Relaxed structures from a DFT study of the etch step (*O)2(*S)SiF + H(g) → (*O)(*S)SiF• + *OH (H• breaking the Si-O back bond, from the O side; S in place of one of the site's O neighbours) on α-cristobalite SiO2(101) with 4.9 single silanols per nm²

They can include metastable forms and reference structures, such as a clean host or a free molecule. Learned potentials proposed many of the starting structures, and made any amorphous part.

A slab (FH16O62SSi32, net moment 1 μB), relaxed in r2SCAN+rVV10 with the first 40 atoms held:
112
Lattice="12.8567 0 0 -2.0524 12.6918 0 0 0 22.5" pbc="T T F"
H 7.08 2.814 6
H 3.353 5.987 6
H -0.375 9.16 6
H 8.755 12.333 6
H 1.73 0.184 6.474
H 10.859 3.357 6.474
H 7.132 6.53 6.474
H 3.405 9.703 6.474
O 5.86 1.102 7.332
O 2.133 4.275 7.332
O 11.262 7.448 7.332
O 7.535 10.621 7.332
Si 6.589 2.542 7.355
Si 2.862 5.715 7.355
Si -0.866 8.888 7.355
Si 8.264 12.061 7.355
Si 2.254 0.295 7.843
O 9.267 0.518 7.774
Si 11.383 3.467 7.843
O 5.539 3.691 7.774
Si 7.656 6.64 7.843
O 1.812 6.864 7.774
Si 3.929 9.813 7.843
O 10.941 10.037 7.774
O 0 2.816 7.898
O 9.129 5.989 7.898
O 5.402 9.162 7.898
O 1.675 12.335 7.898
Si 5.232 0.017 8.345
O 2.383 1.84 8.29
Si 1.505 3.19 8.345
O 11.512 5.013 8.29
Si 10.634 6.363 8.345
O 7.785 8.186 8.29
Si 6.907 9.536 8.345
O 4.058 11.358 8.29
O 7.806 2.577 8.414
O 4.078 5.75 8.414
O 0.351 8.923 8.414
O 9.481 12.096 8.414
Si 9.1 1.714 8.858
O 10.407 2.666 8.866
Si 5.378 4.891 8.852
O 6.678 5.85 8.861
Si 1.65 8.063 8.851
O 2.952 9.022 8.865
Si 10.779 11.237 8.851
O -0.775 12.193 8.863
O 5.225 0.643 9.832
O 1.569 3.889 9.796
O 10.683 7.04 9.806
O 6.908 10.173 9.83
O 5.214 4.292 10.344
O 1.456 7.475 10.342
O 10.569 10.669 10.348
O 8.893 1.141 10.373
O 0.269 2.17 11.212
O 9.172 5.449 11.205
O 1.674 11.682 11.24
Si 4.524 0.397 11.26
Si 0.949 3.635 11.255
Si 10.012 6.828 11.25
O 5.502 8.51 11.299
Si 6.272 9.93 11.289
O 3.55 1.633 11.611
O -0.126 4.787 11.607
O 9.034 8.059 11.593
O 5.244 11.142 11.626
Si 9.542 1.448 11.83
O 11.016 0.809 11.929
Si 5.737 4.5 11.865
Si 1.963 7.676 11.868
Si 11.087 10.864 11.87
O 9.69 3.039 12.071
O 7.22 3.898 12.081
O 3.429 7.043 12.079
O -0.33 10.166 12.066
O 5.828 6.067 12.229
O 2.088 9.247 12.229
O -1.558 12.426 12.229
Si 12.548 1.129 12.308
Si 8.753 4.339 12.31
O 5.682 0.375 12.393
O 2.118 3.708 12.371
O 11.175 6.79 12.374
Si 4.966 7.425 12.389
O 7.438 9.986 12.401
Si 1.199 10.59 12.351
Si 3.389 2.782 12.748
Si -0.367 5.924 12.74
O 4.719 3.694 12.832
O 0.912 6.908 12.833
Si 8.768 9.145 12.766
Si 4.894 12.168 12.816
O 10.021 10.163 12.862
S 8.512 0.664 13.525
O -0.174 1.795 13.788
O 8.983 4.943 13.802
O 1.366 11.241 13.831
O 5.087 8.022 13.886
H 9.893 4.919 14.13
F 4.423 11.329 14.085
H 0.702 1.73 14.192
O 2.987 2.116 14.178
O -0.743 5.215 14.158
H 5.968 8.189 14.24
O 8.432 8.409 14.174
H 2.17 11.009 14.307
H -0.314 4.379 14.367
H 8.84 7.557 14.356
H 3.538 1.403 14.513
H 5.968 1.741 14.825

A slab (FH16O62SSi32, net moment 1 μB), relaxed in r2SCAN+rVV10 with the first 40 atoms held:
112
Lattice="12.8567 0 0 -2.0524 12.6918 0 0 0 22.5" pbc="T T F"
H 7.08 2.814 6
H 3.353 5.987 6
H -0.375 9.16 6
H 8.755 12.333 6
H 1.73 0.184 6.474
H 10.859 3.357 6.474
H 7.132 6.53 6.474
H 3.405 9.703 6.474
O 5.86 1.102 7.332
O 2.133 4.275 7.332
O 11.262 7.448 7.332
O 7.535 10.621 7.332
Si 6.589 2.542 7.355
Si 2.862 5.715 7.355
Si -0.866 8.888 7.355
Si 8.264 12.061 7.355
Si 2.254 0.295 7.843
O 9.267 0.518 7.774
Si 11.383 3.467 7.843
O 5.539 3.691 7.774
Si 7.656 6.64 7.843
O 1.812 6.864 7.774
Si 3.929 9.813 7.843
O 10.941 10.037 7.774
O 0 2.816 7.898
O 9.129 5.989 7.898
O 5.402 9.162 7.898
O 1.675 12.335 7.898
Si 5.232 0.017 8.345
O 2.383 1.84 8.29
Si 1.505 3.19 8.345
O 11.512 5.013 8.29
Si 10.634 6.363 8.345
O 7.785 8.186 8.29
Si 6.907 9.536 8.345
O 4.058 11.358 8.29
O 7.806 2.577 8.414
O 4.078 5.75 8.414
O 0.351 8.923 8.414
O 9.481 12.096 8.414
Si 9.1 1.714 8.858
O 10.407 2.666 8.866
Si 5.378 4.891 8.852
O 6.678 5.85 8.861
Si 1.65 8.064 8.851
O 2.952 9.021 8.864
Si 10.779 11.237 8.851
O -0.775 12.192 8.863
O 5.227 0.643 9.831
O 1.57 3.889 9.796
O 10.684 7.04 9.806
O 6.907 10.172 9.83
O 5.213 4.292 10.344
O 1.456 7.478 10.344
O 10.568 10.669 10.348
O 8.893 1.142 10.374
O 0.268 2.171 11.209
O 9.168 5.45 11.203
Si 10.011 6.828 11.249
O 1.672 11.681 11.236
Si 4.525 0.396 11.258
Si 0.948 3.635 11.255
O 5.5 8.51 11.299
Si 6.27 9.93 11.29
O 3.55 1.632 11.607
O -0.126 4.787 11.605
O 9.033 8.059 11.591
O 5.241 11.141 11.627
Si 9.54 1.449 11.831
O 11.015 0.811 11.93
Si 5.734 4.5 11.866
Si 1.961 7.677 11.87
Si 11.085 10.865 11.87
O 9.687 3.04 12.071
O 7.217 3.898 12.083
O 3.426 7.045 12.081
O -0.332 10.167 12.065
O 5.824 6.067 12.231
O 2.084 9.249 12.235
O -1.56 12.427 12.229
Si 12.547 1.131 12.308
Si 8.751 4.34 12.309
Si 1.196 10.592 12.35
O 5.678 0.372 12.395
O 2.116 3.707 12.372
O 11.172 6.789 12.374
Si 4.964 7.426 12.391
O 7.436 9.985 12.402
Si 3.387 2.779 12.746
Si -0.369 5.923 12.739
O 4.715 3.693 12.832
O 0.909 6.909 12.834
Si 8.767 9.144 12.765
Si 4.892 12.166 12.819
O 10.019 10.163 12.861
S 8.51 0.664 13.525
O -0.172 1.799 13.787
O 8.981 4.947 13.8
O 1.364 11.252 13.827
O 5.086 8.023 13.887
H 9.892 4.922 14.129
F 4.423 11.328 14.088
H 0.706 1.737 14.187
O 2.985 2.103 14.171
O -0.745 5.214 14.157
H 5.966 8.191 14.24
O 8.434 8.405 14.172
H 8.832 7.546 14.345
H 2.156 11.003 14.313
H -0.319 4.376 14.364
H 3.508 1.356 14.477
H 6.036 1.823 14.811

A slab (FH16O62SSi32, net moment 1 μB), relaxed in r2SCAN+rVV10 with the first 40 atoms held:
112
Lattice="12.8567 0 0 -2.0524 12.6918 0 0 0 22.5" pbc="T T F"
H 7.08 2.814 6
H 3.353 5.987 6
H -0.375 9.16 6
H 8.755 12.333 6
H 1.73 0.184 6.474
H 10.859 3.357 6.474
H 7.132 6.53 6.474
H 3.405 9.703 6.474
O 5.86 1.102 7.332
O 2.133 4.275 7.332
O 11.262 7.448 7.332
O 7.535 10.621 7.332
Si 6.589 2.542 7.355
Si 2.862 5.715 7.355
Si -0.866 8.888 7.355
Si 8.264 12.061 7.355
Si 2.254 0.295 7.843
O 9.267 0.518 7.774
Si 11.383 3.467 7.843
O 5.539 3.691 7.774
Si 7.656 6.64 7.843
O 1.812 6.864 7.774
Si 3.929 9.813 7.843
O 10.941 10.037 7.774
O 0 2.816 7.898
O 9.129 5.989 7.898
O 5.402 9.162 7.898
O 1.675 12.335 7.898
Si 5.232 0.017 8.345
O 2.383 1.84 8.29
Si 1.505 3.19 8.345
O 11.512 5.013 8.29
Si 10.634 6.363 8.345
O 7.785 8.186 8.29
Si 6.907 9.536 8.345
O 4.058 11.358 8.29
O 7.806 2.577 8.414
O 4.078 5.75 8.414
O 0.351 8.923 8.414
O 9.481 12.096 8.414
Si 5.376 4.893 8.848
Si 1.648 8.065 8.847
Si 9.101 1.713 8.861
O 10.405 2.668 8.864
O 6.679 5.848 8.864
O 2.955 9.016 8.866
Si 10.781 11.238 8.851
O -0.773 12.193 8.862
O 5.277 0.662 9.825
O 1.554 3.87 9.803
O 10.696 7.008 9.819
O 6.86 10.168 9.84
O 5.177 4.309 10.338
O 1.428 7.486 10.337
O 10.586 10.668 10.348
O 8.917 1.127 10.372
Si 4.478 0.437 11.206
O 0.146 2.184 11.2
Si 0.9 3.615 11.247
O 9.166 5.429 11.227
O 1.758 11.657 11.178
Si 10.044 6.786 11.272
O 5.633 8.364 11.298
Si 6.347 9.818 11.325
O 3.368 1.615 11.383
O -0.134 4.8 11.588
O 9.088 8.027 11.618
Si 9.51 1.438 11.852
Si 5.68 4.414 11.871
Si 1.954 7.676 11.853
Si -1.715 10.885 11.855
O 5.335 10.948 11.942
O 10.956 0.753 12.038
O 7.183 3.837 12.023
O 3.421 7.016 12.007
O -0.265 10.211 12.035
O 9.674 3.031 12.07
O 2.117 9.237 12.238
O -1.557 12.454 12.202
Si 12.503 1.127 12.325
Si 8.705 4.311 12.303
Si 1.267 10.611 12.321
O 2.06 3.657 12.377
O 5.737 5.947 12.377
O 11.193 6.749 12.404
Si 4.953 7.357 12.371
O 7.572 9.906 12.371
O 5.42 0.537 12.513
H 6.215 1.09 12.554
Si 3.303 2.652 12.639
O 4.67 3.519 12.766
Si -0.339 5.899 12.762
O 0.93 6.904 12.839
Si 8.91 9.111 12.807
O 10.129 10.16 12.875
S 8.249 0.901 13.491
Si 5.63 11.507 13.46
O -0.161 1.8 13.795
O 8.814 4.88 13.815
O 5.132 8.115 13.8
O 1.418 11.307 13.783
O 2.916 1.868 14.014
H 3.3 0.992 14.143
H 0.74 1.742 14.146
H 2.329 11.372 14.101
H 9.696 5.041 14.172
O -0.641 5.166 14.178
H -0.348 4.255 14.284
O 8.79 8.446 14.271
F 4.266 11.414 14.31
H 8.108 7.786 14.415
H 4.657 7.794 14.569

A slab (FH16O62SSi32, net moment 1 μB), relaxed in r2SCAN+rVV10 with the first 40 atoms held:
112
Lattice="12.8567 0 0 -2.0524 12.6918 0 0 0 22.5" pbc="T T F"
H 7.08 2.814 6
H 3.353 5.987 6
H -0.375 9.16 6
H 8.755 12.333 6
H 1.73 0.184 6.474
H 10.859 3.357 6.474
H 7.132 6.53 6.474
H 3.405 9.703 6.474
O 5.86 1.102 7.332
O 2.133 4.275 7.332
O 11.262 7.448 7.332
O 7.535 10.621 7.332
Si 6.589 2.542 7.355
Si 2.862 5.715 7.355
Si -0.866 8.888 7.355
Si 8.264 12.061 7.355
Si 2.254 0.295 7.843
O 9.267 0.518 7.774
Si 11.383 3.467 7.843
O 5.539 3.691 7.774
Si 7.656 6.64 7.843
O 1.812 6.864 7.774
Si 3.929 9.813 7.843
O 10.941 10.037 7.774
O 0 2.816 7.898
O 9.129 5.989 7.898
O 5.402 9.162 7.898
O 1.675 12.335 7.898
Si 5.232 0.017 8.345
O 2.383 1.84 8.29
Si 1.505 3.19 8.345
O 11.512 5.013 8.29
Si 10.634 6.363 8.345
O 7.785 8.186 8.29
Si 6.907 9.536 8.345
O 4.058 11.358 8.29
O 7.806 2.577 8.414
O 4.078 5.75 8.414
O 0.351 8.923 8.414
O 9.481 12.096 8.414
Si 5.378 4.893 8.848
Si 9.101 1.713 8.86
O 10.405 2.669 8.865
O 6.68 5.849 8.862
Si 1.65 8.065 8.851
O 2.954 9.021 8.864
Si 10.779 11.237 8.852
O -0.775 12.192 8.863
O 5.262 0.657 9.828
O 1.534 3.865 9.807
O 10.71 7.012 9.816
O 6.85 10.195 9.826
O 5.199 4.304 10.34
O 1.462 7.486 10.345
O 10.57 10.661 10.346
O 8.915 1.128 10.371
Si 4.442 0.471 11.204
O 0.125 2.202 11.237
O 9.154 5.437 11.203
O 1.679 11.711 11.193
Si 0.879 3.634 11.256
Si 10.028 6.794 11.252
O 5.59 8.396 11.254
Si 6.299 9.847 11.297
O 3.364 1.68 11.367
O -0.15 4.832 11.585
O 9.064 8.038 11.567
Si 9.494 1.444 11.854
Si 5.687 4.449 11.876
Si 1.96 7.714 11.871
Si -1.754 10.874 11.863
O 5.291 10.98 11.916
O 10.935 0.758 12.062
O 9.669 3.038 12.062
O 7.187 3.871 12.074
O 3.427 7.085 12.094
O -0.305 10.206 12.059
O 2.095 9.286 12.215
O -1.595 12.444 12.204
Si 12.485 1.128 12.348
Si 8.72 4.328 12.302
O 5.763 5.992 12.332
O 7.528 9.939 12.344
Si 1.222 10.641 12.329
O 2.04 3.696 12.385
O 11.157 6.776 12.408
Si 4.977 7.4 12.394
O 5.379 0.566 12.517
H 6.194 1.09 12.552
Si 3.297 2.703 12.636
O 4.658 3.576 12.77
Si -0.358 5.94 12.751
O 0.905 6.946 12.831
Si 8.84 9.104 12.758
O 10.078 10.132 12.871
Si 5.58 11.529 13.439
S 8.21 0.922 13.478
O -0.168 1.769 13.828
O 8.936 4.924 13.799
O 5.149 8.099 13.847
O 1.371 11.318 13.799
O 2.914 1.905 14.003
H 9.838 4.872 14.145
H 2.275 11.344 14.14
H 3.34 1.052 14.151
H 0.742 1.725 14.161
O -0.693 5.218 14.17
H 6.032 8.107 14.236
O 8.477 8.374 14.161
F 4.224 11.443 14.293
H -0.236 4.398 14.382
H 8.921 7.551 14.384

A slab (FH16O62SSi32, net moment 1 μB), relaxed in r2SCAN+rVV10 with the first 40 atoms held:
112
Lattice="12.8567 0 0 -2.0524 12.6918 0 0 0 22.5" pbc="T T F"
H 7.08 2.814 6
H 3.353 5.987 6
H -0.375 9.16 6
H 8.755 12.333 6
H 1.73 0.184 6.474
H 10.859 3.357 6.474
H 7.132 6.53 6.474
H 3.405 9.703 6.474
O 5.86 1.102 7.332
O 2.133 4.275 7.332
O 11.262 7.448 7.332
O 7.535 10.621 7.332
Si 6.589 2.542 7.355
Si 2.862 5.715 7.355
Si -0.866 8.888 7.355
Si 8.264 12.061 7.355
Si 2.254 0.294 7.843
O 9.266 0.518 7.774
Si 11.383 3.467 7.843
O 5.539 3.691 7.774
Si 7.656 6.64 7.843
O 1.812 6.864 7.774
Si 3.929 9.813 7.843
O 10.942 10.037 7.774
O 0 2.816 7.898
O 9.129 5.989 7.898
O 5.402 9.162 7.898
O 1.675 12.335 7.898
Si 5.232 0.017 8.345
O 2.383 1.84 8.29
Si 1.505 3.19 8.345
O 11.512 5.013 8.29
Si 10.634 6.363 8.345
O 7.785 8.186 8.29
Si 6.907 9.536 8.345
O 4.058 11.358 8.29
O 7.806 2.577 8.414
O 4.078 5.75 8.414
O 0.351 8.923 8.414
O 9.48 12.096 8.414
Si 5.379 4.893 8.849
Si 9.095 1.71 8.865
O 10.406 2.657 8.868
O 6.677 5.851 8.859
Si 1.65 8.064 8.852
O 2.951 9.024 8.862
Si 10.779 11.238 8.85
O -0.773 12.191 8.863
O 5.253 0.643 9.832
O 1.563 3.89 9.798
O 10.667 7.048 9.804
O 6.956 10.162 9.824
O 5.215 4.297 10.338
O 10.575 10.675 10.348
O 8.846 1.11 10.376
O 1.463 7.492 10.35
H 5.4 12.008 10.853
O 0.168 2.238 11.203
Si 0.901 3.676 11.246
O 9.091 5.539 11.225
Si 9.97 6.891 11.246
Si 4.534 0.525 11.27
Si 6.245 10.008 11.266
O 1.712 11.798 11.348
O 5.433 8.617 11.355
O 5.205 11.253 11.423
O 3.514 1.759 11.507
O -0.145 4.867 11.559
O 9.022 8.154 11.565
Si 9.477 1.489 11.842
O 10.95 0.842 11.949
O 9.639 3.095 11.935
Si 5.708 4.561 11.86
Si 1.938 7.723 11.883
Si 11.077 10.92 11.868
O 7.178 3.95 12.124
O 3.399 7.099 12.138
O -0.328 10.251 12.087
O 5.805 6.14 12.165
O 2.049 9.297 12.234
O -1.599 12.491 12.193
Si 12.484 1.179 12.301
Si 8.722 4.381 12.299
O 5.686 0.697 12.387
O 2.036 3.723 12.4
O 11.131 6.839 12.375
Si 4.943 7.485 12.414
O 7.399 10.072 12.394
Si 1.207 10.663 12.384
Si 3.358 2.843 12.717
Si -0.403 5.974 12.717
Si 8.732 9.231 12.744
O 4.655 3.799 12.82
O 0.866 6.971 12.838
O 10.002 10.231 12.862
Si 6.558 0.077 13.599
S 8.564 0.819 13.642
O -0.216 1.83 13.786
O 9.01 4.912 13.805
O 5.11 8.017 13.931
O 1.436 11.324 13.854
O 3.047 2.109 14.131
H 9.932 4.903 14.098
O -0.771 5.233 14.122
O 8.386 8.48 14.144
H 0.65 1.718 14.2
H 6.005 8.196 14.245
H -0.322 4.406 14.324
H 8.87 7.681 14.373
H 3.751 1.597 14.545
H 1.468 10.746 14.618
F 5.873 0.704 14.919

A slab (FH16O62SSi32, net moment 1 μB), relaxed in r2SCAN+rVV10 with the first 40 atoms held:
112
Lattice="12.8567 0 0 -2.0524 12.6918 0 0 0 22.5" pbc="T T F"
H 7.08 2.814 6
H 3.353 5.987 6
H -0.375 9.16 6
H 8.755 12.333 6
H 1.73 0.184 6.474
H 10.859 3.357 6.474
H 7.132 6.53 6.474
H 3.405 9.703 6.474
O 5.86 1.102 7.332
O 2.133 4.275 7.332
O 11.262 7.448 7.332
O 7.535 10.621 7.332
Si 6.589 2.542 7.355
Si 2.862 5.715 7.355
Si -0.866 8.888 7.355
Si 8.264 12.061 7.355
Si 2.254 0.295 7.843
O 9.267 0.518 7.774
Si 11.383 3.467 7.843
O 5.539 3.691 7.774
Si 7.656 6.64 7.843
O 1.812 6.864 7.774
Si 3.929 9.813 7.843
O 10.941 10.037 7.774
O 0 2.816 7.898
O 9.129 5.989 7.898
O 5.402 9.162 7.898
O 1.675 12.335 7.898
Si 5.232 0.017 8.345
O 2.383 1.84 8.29
Si 1.505 3.19 8.345
O 11.512 5.013 8.29
Si 10.634 6.363 8.345
O 7.785 8.186 8.29
Si 6.907 9.536 8.345
O 4.058 11.358 8.29
O 7.806 2.577 8.414
O 4.078 5.75 8.414
O 0.351 8.923 8.414
O 9.481 12.096 8.414
Si 5.376 4.893 8.848
Si 1.647 8.065 8.848
Si 9.101 1.713 8.861
O 10.405 2.668 8.864
O 6.679 5.848 8.863
O 2.955 9.016 8.866
Si 10.781 11.238 8.851
O -0.773 12.193 8.862
O 5.275 0.66 9.826
O 1.556 3.87 9.802
O 10.702 7.008 9.818
O 6.861 10.164 9.842
O 5.177 4.31 10.339
O 1.424 7.486 10.337
O 10.585 10.671 10.349
O 8.916 1.132 10.374
Si 4.476 0.434 11.207
O 0.146 2.182 11.196
Si 0.899 3.614 11.244
O 9.158 5.43 11.215
O 1.752 11.655 11.18
Si 10.042 6.784 11.267
O 5.612 8.37 11.295
Si 6.342 9.816 11.327
O 3.368 1.613 11.385
O -0.138 4.797 11.583
O 9.089 8.028 11.607
Si 9.506 1.444 11.854
Si 5.675 4.417 11.873
Si 1.947 7.674 11.855
Si -1.723 10.887 11.858
O 5.339 10.955 11.942
O 10.952 0.759 12.039
O 7.179 3.843 12.028
O 3.412 7.011 12.009
O -0.274 10.212 12.041
O 9.672 3.037 12.073
O 2.108 9.235 12.241
O -1.562 12.457 12.207
Si 12.5 1.131 12.324
Si 8.702 4.317 12.298
Si 1.259 10.61 12.324
O 2.058 3.657 12.376
O 5.731 5.951 12.378
O 11.184 6.739 12.405
Si 4.943 7.36 12.372
O 7.563 9.887 12.378
O 5.42 0.53 12.513
H 6.211 1.09 12.554
Si 3.301 2.651 12.64
O 4.667 3.52 12.767
Si -0.345 5.892 12.76
O 0.92 6.901 12.839
Si 8.909 9.102 12.804
O 10.114 10.166 12.874
S 8.244 0.91 13.491
Si 5.632 11.512 13.461
O -0.163 1.812 13.791
O 8.821 4.903 13.806
O 5.121 8.123 13.797
O 1.412 11.309 13.785
O 2.914 1.868 14.014
H 3.29 0.988 14.14
H 0.738 1.752 14.143
H 2.321 11.368 14.108
H 9.708 5.03 14.165
O -0.645 5.152 14.174
H -0.36 4.236 14.268
O 8.806 8.419 14.261
F 4.271 11.416 14.313
H 8.217 7.669 14.372
H 4.715 7.76 14.586

A slab (FH16O62SSi32, net moment 1 μB), relaxed in r2SCAN+rVV10 with the first 40 atoms held:
112
Lattice="12.8567 0 0 -2.0524 12.6918 0 0 0 22.5" pbc="T T F"
H 7.08 2.814 6
H 3.353 5.987 6
H -0.375 9.16 6
H 8.755 12.333 6
H 1.73 0.184 6.474
H 10.859 3.357 6.474
H 7.132 6.53 6.474
H 3.405 9.703 6.474
O 5.86 1.102 7.332
O 2.133 4.275 7.332
O 11.262 7.448 7.332
O 7.535 10.621 7.332
Si 6.589 2.542 7.355
Si 2.862 5.715 7.355
Si -0.866 8.888 7.355
Si 8.264 12.061 7.355
Si 2.254 0.295 7.843
O 9.267 0.518 7.774
Si 11.383 3.467 7.843
O 5.539 3.691 7.774
Si 7.656 6.64 7.843
O 1.812 6.864 7.774
Si 3.929 9.813 7.843
O 10.941 10.037 7.774
O 0 2.816 7.898
O 9.129 5.989 7.898
O 5.402 9.162 7.898
O 1.675 12.335 7.898
Si 5.232 0.017 8.345
O 2.383 1.84 8.29
Si 1.505 3.19 8.345
O 11.512 5.013 8.29
Si 10.634 6.363 8.345
O 7.785 8.186 8.29
Si 6.907 9.536 8.345
O 4.058 11.358 8.29
O 7.806 2.577 8.414
O 4.078 5.75 8.414
O 0.351 8.923 8.414
O 9.481 12.096 8.414
Si 5.377 4.894 8.848
Si 1.646 8.064 8.847
Si 9.102 1.714 8.861
O 10.406 2.669 8.865
O 6.68 5.848 8.863
O 2.955 9.015 8.866
Si 10.781 11.238 8.851
O -0.774 12.193 8.862
O 5.27 0.652 9.83
O 1.55 3.865 9.805
O 10.714 7.013 9.814
O 6.864 10.161 9.845
O 5.184 4.318 10.344
O 1.413 7.481 10.333
O 10.582 10.668 10.348
O 8.917 1.141 10.377
Si 4.459 0.434 11.206
O 0.137 2.18 11.204
Si 0.891 3.611 11.247
O 9.161 5.423 11.183
O 1.722 11.661 11.179
Si 10.04 6.78 11.251
O 5.584 8.375 11.279
Si 6.334 9.809 11.326
O 3.361 1.624 11.378
O -0.146 4.796 11.581
O 9.076 8.017 11.583
Si 1.935 7.672 11.85
Si 9.495 1.452 11.863
Si 5.67 4.432 11.882
Si -1.74 10.881 11.864
O 5.34 10.958 11.941
O 3.398 7.006 11.998
O 10.939 0.767 12.059
O 9.663 3.044 12.093
O 7.178 3.87 12.053
O -0.292 10.207 12.059
O 2.095 9.235 12.226
O -1.581 12.45 12.214
Si 12.491 1.13 12.335
Si 8.706 4.336 12.293
Si 1.244 10.609 12.324
O 2.049 3.658 12.38
O 5.718 5.964 12.392
O 11.171 6.738 12.4
Si 4.923 7.371 12.368
O 7.546 9.861 12.39
O 5.392 0.531 12.521
H 6.215 1.043 12.558
Si 3.297 2.657 12.637
O 4.66 3.53 12.767
Si -0.357 5.893 12.755
O 0.907 6.902 12.836
Si 8.896 9.072 12.797
O 10.087 10.157 12.868
S 8.212 0.919 13.482
Si 5.631 11.51 13.461
O -0.161 1.808 13.801
O 8.866 4.971 13.783
O 5.08 8.159 13.78
O 1.411 11.297 13.788
O 2.912 1.871 14.012
H 3.311 1.002 14.147
H 0.743 1.747 14.146
H 9.762 5.004 14.143
H 2.325 11.36 14.099
O -0.675 5.154 14.167
O 8.794 8.349 14.233
H -0.349 4.255 14.285
H 8.499 7.434 14.262
F 4.271 11.411 14.312
H 4.809 7.744 14.599
